Relaxed structures: P63/m Ca5P3O12F(0001) on P63/mmc BaAgSb(0001)

1 cell of Ca5P3O12F(0001) on 4 of BaAgSb(0001), with [1-210] along [11-20]; the film is strained by +4.0% and +4.0% in the plane and −2.6% along its normal. The learned potential PET-MAD placed the film on the substrate, for up to three pairs of terminations. DFT then relaxed up to 6 Å on each side of the interface, with the rest of the substrate held and the rest of the film rigid, and the same atoms of each slab alone.

The interface (20 Ag, 20 Ba, 30 Ca, 6 F, 72 O, 18 P and 20 Sb atoms), relaxed in r2SCAN+rVV10:
186
Lattice="-9.6881 0 0 4.8441 -8.3902 0 0 0 57.6" pbc="T T F"
Ba 2.304 -4.26 7.178
Ba -0.118 -0.065 7.178
Ag -2.358 -6.955 9.004
Sb -4.843 -5.591 8.964
Ag -4.78 -2.76 9.004
Sb -7.264 -1.396 8.964
Ag 2.377 -7.018 9.245
Sb 0.01 -5.586 9.204
Ag -0.045 -2.823 9.245
Sb -2.412 -1.391 9.204
Ba -4.822 -8.376 11.424
Ba -7.244 -4.181 11.424
Ba -2.451 -4.209 11.37
Ba -4.873 -0.013 11.37
Sb -2.422 -6.992 13.711
Sb 2.422 -6.992 13.711
Ag -4.844 -5.593 13.711
Ag 0 -5.593 13.711
Sb -4.844 -2.797 13.711
Sb 0 -2.797 13.711
Ag -7.266 -1.398 13.711
Ag -2.422 -1.398 13.711
Ba -2.422 -4.195 16.013
Ba 2.422 -4.195 16.013
Ba -4.844 0 16.013
Ba 0 0 16.013
Ag -2.422 -6.992 18.315
Ag 2.422 -6.992 18.315
Sb -4.844 -5.593 18.315
Sb 0 -5.593 18.315
Ag -4.844 -2.797 18.315
Ag 0 -2.797 18.315
Sb -7.266 -1.398 18.315
Sb -2.422 -1.398 18.315
Ba -2.422 -4.195 20.617
Ba 2.422 -4.195 20.617
Ba -4.844 0 20.617
Ba 0 0 20.617
Sb -2.422 -6.992 22.919
Sb 2.422 -6.992 22.919
Ag -4.844 -5.593 22.919
Ag 0 -5.593 22.919
Sb -4.844 -2.797 22.919
Sb 0 -2.797 22.919
Ag -7.266 -1.398 22.919
Ag -2.422 -1.398 22.919
Ba -2.393 -4.206 25.19
Ba -4.805 -0.025 25.226
Ba 2.433 -4.214 25.25
Ba 0.006 -0.04 25.269
Sb -4.84 -5.612 27.3
Ag -2.443 -7.061 27.433
Sb 0.038 -5.66 27.489
Ag -4.789 -2.82 27.494
Ag 2.506 -6.985 27.592
Ag 0.099 -2.89 27.574
Sb -7.198 -1.435 27.603
Sb -2.258 -1.413 27.855
Ba -2.552 -4.418 29.442
Ba 0.136 -8.36 29.628
Ca -8.815 -1.494 30.352
O -4.11 -7.522 31.091
O -0.591 -3.489 31.053
O -5.043 -2.564 31.234
O -6.75 -0.779 31.989
O 0.083 -5.754 32.081
F -3.248 -4.665 32.116
P 0.177 -4.221 32.188
O 1.631 -3.673 32.178
P -5.029 -7.798 32.297
O 3.347 -7.011 32.276
Ca -5.878 -4.556 32.252
P -5.435 -1.553 32.326
O -0.409 -0.953 32.323
Ca -2.246 -6.769 32.406
Ca -2.257 -2.414 32.375
O -4.272 -0.536 32.417
O -0.489 -3.73 33.51
O -4.184 -7.442 33.56
O -5.682 -2.358 33.62
Ca 1.396 -7.211 33.756
Ca -8.267 -1.819 33.912
O -1.28 -6.782 34.4
O -6.37 -5.186 34.389
O -2.56 -1.72 34.426
O 3.013 -7.992 35.564
P -1.292 -7.711 35.641
Ca -4.716 -6.551 35.627
O 1.174 -5.619 35.599
P 2.481 -4.779 35.622
F -3.419 -4.562 35.572
Ca -1.044 -4.633 35.606
O -7.541 -3.286 35.637
Ca -4.523 -2.438 35.648
O -0.297 -1.624 35.612
P -1.756 -1.151 35.616
O -7.297 -0.321 35.601
O -4.768 -0.043 35.661
O -1.384 -6.743 36.845
O -6.353 -5.202 36.841
O -2.54 -1.667 36.844
Ca 1.418 -7.336 37.307
Ca -8.268 -1.741 37.263
O -4.314 -7.402 37.73
O -0.5 -3.874 37.73
O -5.469 -2.333 37.727
P -5.096 -7.923 38.956
O 3.136 -7.442 38.956
Ca -2.321 -6.631 38.956
O 0.652 -5.791 38.956
Ca -5.79 -4.45 38.953
F -3.427 -4.538 38.958
P 0.34 -4.29 38.956
O 1.652 -3.46 38.955
Ca -2.17 -2.533 38.956
P -5.523 -1.399 38.956
O -0.188 -1.084 38.952
O -6.899 -0.679 38.958
O -4.379 -0.379 38.956
O -4.315 -7.41 40.184
O -0.497 -3.87 40.184
O -5.466 -2.337 40.181
Ca 1.418 -7.335 40.604
Ca -8.274 -1.74 40.646
O -1.392 -6.737 41.071
O -6.354 -5.203 41.068
O -2.537 -1.673 41.069
O 3.023 -7.991 42.294
P -1.33 -7.676 42.295
Ca -4.683 -6.54 42.295
O 1.184 -5.618 42.295
P 2.495 -4.786 42.294
Ca -1.059 -4.625 42.295
F -3.425 -4.537 42.298
O -7.509 -3.285 42.294
Ca -4.533 -2.447 42.295
O -0.301 -1.633 42.297
P -1.757 -1.153 42.296
O -7.318 -0.307 42.295
O -4.799 -0.008 42.291
O -1.384 -6.743 43.524
O -6.353 -5.202 43.52
O -2.54 -1.667 43.523
Ca -8.268 -1.741 43.943
Ca 1.418 -7.336 43.986
O -4.314 -7.402 44.41
O -0.5 -3.874 44.409
O -5.469 -2.333 44.407
P -5.093 -7.944 45.632
O 3.142 -7.448 45.618
Ca -2.336 -6.638 45.631
O 0.656 -5.782 45.619
F -3.426 -4.539 45.645
Ca -5.789 -4.435 45.629
P 0.357 -4.276 45.633
Ca -2.156 -2.546 45.631
P -5.545 -1.391 45.632
O -4.39 -0.379 45.617
O 1.671 -3.456 45.663
O -0.196 -1.101 45.66
O -6.912 -0.664 45.666
O -5.491 -2.341 46.848
O -4.298 -7.431 46.851
O -0.488 -3.845 46.852
Ca 1.418 -7.334 47.184
Ca -8.273 -1.74 47.619
O -1.379 -6.578 47.747
O -6.223 -5.295 47.743
O -2.683 -1.745 47.749
O 3.126 -8.072 48.835
O 1.199 -5.481 48.836
O -4.924 -0.059 48.833
Ca -4.614 -6.598 48.9
Ca -1.053 -4.538 48.9
Ca -4.618 -2.482 48.901
P -1.334 -7.522 48.983
P 2.63 -4.859 48.981
P -1.892 -1.232 48.986
O -2.647 -8.304 49.078
F -3.428 -4.538 49.057
O -7.077 -3.331 49.075
O -0.557 -1.975 49.081
O -1.016 -6.625 50.208
O -6.438 -5.582 50.206
O -2.829 -1.403 50.211
Ca 1.414 -7.333 50.332

The strained slab of P63/m Ca5P3O12F(0001) alone (30 Ca, 6 F, 72 O and 18 P atoms), relaxed in r2SCAN+rVV10:
126
Lattice="-9.6881 0 0 4.8441 -8.3902 0 0 0 33.6" pbc="T T F"
Ca -8.221 -1.807 7.09
O -3.971 -7.739 7.221
O -0.366 -3.553 7.222
O -5.793 -2.523 7.221
O 3.448 -7.162 8.346
O 0.271 -5.806 8.347
O -4.16 -0.846 8.348
P -4.908 -7.907 8.442
F -3.377 -4.605 8.372
P 0.248 -4.279 8.443
P -5.471 -1.628 8.443
Ca -2.185 -6.667 8.523
Ca -5.76 -4.605 8.521
Ca -2.187 -2.542 8.523
O 1.677 -3.655 8.594
O -0.239 -1.066 8.594
O -6.725 -0.701 8.594
O -4.115 -7.4 9.681
O -0.587 -3.846 9.681
O -5.429 -2.568 9.681
Ca 1.469 -7.4 9.818
Ca -8.221 -1.808 10.237
O -1.308 -6.803 10.576
O -6.319 -5.299 10.572
O -2.506 -1.713 10.575
O 3.079 -8.04 11.764
P -1.259 -7.751 11.793
Ca -4.654 -6.598 11.796
O 1.214 -5.687 11.766
P 2.528 -4.866 11.792
Ca -1.011 -4.714 11.797
F -3.377 -4.605 11.783
O -7.463 -3.36 11.805
Ca -4.465 -2.502 11.796
O -0.256 -1.689 11.807
P -1.711 -1.198 11.794
O -7.255 -0.375 11.806
O -4.735 -0.088 11.761
O -1.334 -6.81 13.019
O -6.303 -5.269 13.015
O -2.49 -1.734 13.018
Ca -8.218 -1.808 13.437
Ca 1.468 -7.403 13.481
O -4.264 -7.469 13.904
O -0.45 -3.94 13.904
O -5.419 -2.4 13.901
P -5.046 -7.99 15.13
O 3.186 -7.509 15.13
Ca -2.272 -6.697 15.131
O 0.702 -5.858 15.13
F -3.377 -4.605 15.132
Ca -5.74 -4.517 15.128
P 0.39 -4.357 15.13
O 1.702 -3.527 15.129
Ca -2.12 -2.6 15.13
P -5.473 -1.466 15.13
O -0.138 -1.151 15.126
O -6.849 -0.746 15.132
O -4.329 -0.446 15.13
O -4.265 -7.476 16.358
O -0.447 -3.937 16.358
O -5.416 -2.404 16.355
Ca 1.468 -7.402 16.778
Ca -8.224 -1.807 16.82
O -1.342 -6.804 17.245
O -6.304 -5.27 17.242
O -2.487 -1.74 17.244
O 3.073 -8.058 18.468
P -1.28 -7.743 18.469
Ca -4.633 -6.607 18.47
O 1.234 -5.685 18.469
P 2.545 -4.852 18.468
Ca -1.009 -4.692 18.47
F -3.375 -4.604 18.472
O -7.459 -3.352 18.468
Ca -4.483 -2.514 18.469
O -0.251 -1.7 18.471
P -1.707 -1.22 18.47
O -7.268 -0.374 18.469
O -4.749 -0.074 18.465
O -1.334 -6.81 19.698
O -6.303 -5.269 19.694
O -2.49 -1.734 19.698
Ca -8.218 -1.808 20.117
Ca 1.468 -7.403 20.16
O -4.264 -7.469 20.584
O -0.45 -3.94 20.583
O -5.419 -2.4 20.581
P -5.043 -8.011 21.806
O 3.192 -7.515 21.792
Ca -2.286 -6.705 21.805
O 0.706 -5.849 21.793
F -3.376 -4.605 21.819
Ca -5.739 -4.502 21.803
P 0.407 -4.343 21.807
O 1.721 -3.523 21.837
Ca -2.106 -2.612 21.805
P -5.495 -1.458 21.806
O -0.146 -1.168 21.834
O -6.861 -0.731 21.84
O -4.34 -0.446 21.791
O -4.248 -7.498 23.025
O -0.438 -3.912 23.026
O -5.441 -2.408 23.023
Ca 1.468 -7.401 23.358
Ca -8.223 -1.807 23.793
O -1.33 -6.645 23.921
O -6.173 -5.362 23.917
O -2.633 -1.812 23.923
O 3.176 -8.138 25.009
O 1.249 -5.548 25.01
O -4.874 -0.126 25.007
Ca -4.564 -6.665 25.073
Ca -1.003 -4.605 25.074
Ca -4.568 -2.549 25.075
P -1.284 -7.589 25.158
P 2.68 -4.926 25.155
F -3.378 -4.605 25.231
O -7.027 -3.398 25.249
P -1.842 -1.298 25.16
O -2.597 -8.371 25.252
O -0.507 -2.041 25.255
O -0.966 -6.691 26.382
O -6.388 -5.649 26.38
O -2.779 -1.47 26.385
Ca 1.464 -7.4 26.506
